Relaxed crystal structures

BaMgTeSe (P63mc), relaxed in r2SCAN+rVV10:
{"group": "P6_3mc", "cell": {"a": 4.706, "c": 14.971}, "sites": [["Se", "2a", 0, 0, 0], ["Mg", "2a", 0, 0, 0.1643], ["Te", "2b", "1/3", "2/3", 0.2366], ["Ba", "2b", "2/3", "1/3", 0.4011]]}

BaHg2ZnSe4 (I222), relaxed in r2SCAN+rVV10:
{"group": "I222", "cell": {"a": 6.883, "b": 7.896, "c": 8.227}, "sites": [["Ba", "2a", 0, 0, 0], ["Hg", "4j", 0, 0.5, 0.1871], ["Zn", "2c", 0, 0, 0.5], ["Se", "8k", 0.2074, 0.185, 0.6676]]}

BaCd2ZnSe4 (I-42m), relaxed in r2SCAN+rVV10:
{"group": "I-42m", "cell": {"a": 7.142, "c": 8.369}, "sites": [["Ba", "2a", 0, 0, 0], ["Cd", "4d", 0, 0.5, 0.25], ["Zn", "2b", 0, 0, 0.5], ["Se", "8i", 0.2027, 0.2027, 0.3455]]}

Tl2BaSe2 (P-3m1), relaxed in r2SCAN:
{"group": "P-3m1", "cell": {"a": 4.539, "c": 10.053}, "sites": [["Ba", "1a", 0, 0, 0], ["Se", "2d", "1/3", "2/3", 0.1939], ["Tl", "2d", "1/3", "2/3", 0.6414]]}

BaMgSe2 (R-3m), relaxed in r2SCAN:
{"group": "R-3m", "cell": {"a": 4.278, "c": 21.118}, "sites": [["Ba", "3a", 0, 0, 0], ["Mg", "3b", 0, 0, 0.5], ["Se", "6c", 0, 0, 0.2348]]}

BaSr3MgSe5 (R3m), relaxed in r2SCAN:
{"group": "R3m", "cell": {"a": 4.376, "c": 53.728}, "sites": [["Ba", "3a", 0, 0, 0], ["Se", "3a", 0, 0, 0.7046], ["Mg", "3a", 0, 0, 0.3976], ["Se", "3a", 0, 0, 0.091], ["Sr", "3a", 0, 0, 0.7919], ["Se", "3a", 0, 0, 0.4926], ["Sr", "3a", 0, 0, 0.1933], ["Se", "3a", 0, 0, 0.8941], ["Sr", "3a", 0, 0, 0.5947], ["Se", "3a", 0, 0, 0.2954]]}

BaMgSe2 (R-3m), relaxed in r2SCAN+rVV10:
{"group": "R-3m", "cell": {"a": 4.256, "c": 21.033}, "sites": [["Ba", "3a", 0, 0, 0], ["Mg", "3b", 0, 0, 0.5], ["Se", "6c", 0, 0, 0.2348]]}
